Trigonal Cd2AuZn3 from first principles

This crystal was derived from Mg2AuZn3 (R-3m; itself a constructed crystal) by replacing Mg by Cd.

How was it computed?
Structure relaxed by r2SCAN in our DFT code. Relaxed separately: PBEsol (our DFT code).

Computing times, on virtual CPUs of a shared AMD EPYC server
Method | k-points | One run
r2SCAN (our DFT code) | 9×9×9 | 57 s on 1 CPU
PBEsol (our DFT code) | 9×9×9 | 38 s on 1 CPU
r2SCAN-L (VASP) | 9×9×9 | not given
LAK (VASP) | 9×9×9 | not given
HSE06 (our DFT code) | 7×7×7 | 69 s on 4 CPUs
One run is the wall time to compute the 6-atom cell from scratch, at fixed geometry with those k-points, plus any analysis of its bands, orbitals and charges, which differs between methods.

The plasma energy is the unscreened one, from the bands' slopes on the Fermi surface, which was sampled on a fine grid of its own, and not on the k-mesh. It is not the plasmon's energy, which is shifted by transitions between bands. Among metals that have been measured, Drude fits to optical data mostly come within 10% of such values for simple and noble metals. They are up to about 40% lower for transition metals and their compounds, and lower still for strongly correlated ones. The mean over directions is a root mean square. Spin-orbit coupling can matter with Au: in tests on metals with 5d elements, it lowered the plasma energy by 5% typically and 17% at most. The resistivity is only the part that phonons cause in a perfect, ordered crystal, by the Boltzmann equation with harmonic phonons and no thermal expansion. In tests, half of 74 compounds measured 1.1 to 2 times r2SCAN's value, or 1.2 to 2.1 times PBEsol's, in part from their defects. A quarter measured more, carbides often several times as much, and a few about a third less than was computed. Spin-orbit coupling is left out, and can matter with Au: in tests with Ta, W, Re, Ir and Pt, leaving it out put the resistivity 4 to 36% low. The mean over directions is the inverse of the mean conductivity, and is near a polycrystal's value.

What does the calculation predict?
Method | Formation energy (eV/atom) | Volume per atom (Å³) | Resistivity from phonons at 300 K (mean over directions), in μΩ cm | Drude plasma energy (mean over directions), in eV
r2SCAN | −0.090 | 17.08 | 17.8 | 6.86
PBEsol | −0.086 | 16.74 | 19.1 | 6.78

It has no band gap in r2SCAN. It has none in HSE06 either.

What is known of its stability?
At 0 K, r2SCAN finds no imaginary vibration in a supercell of 48 atoms.

Where are the atoms?
The crystal is trigonal (R-3m). Its primitive cell in extended XYZ format, in Å:
6
Lattice="2.6551 1.5329 4.1972 -2.6551 1.5329 4.1972 0 -3.0658 4.1972" pbc="T T T"
Cd 0 0 4.729
Cd 0 0 7.863
Zn 0 -1.533 2.099
Zn 1.328 0.766 2.099
Zn -1.328 0.766 2.099
Au 0 0 0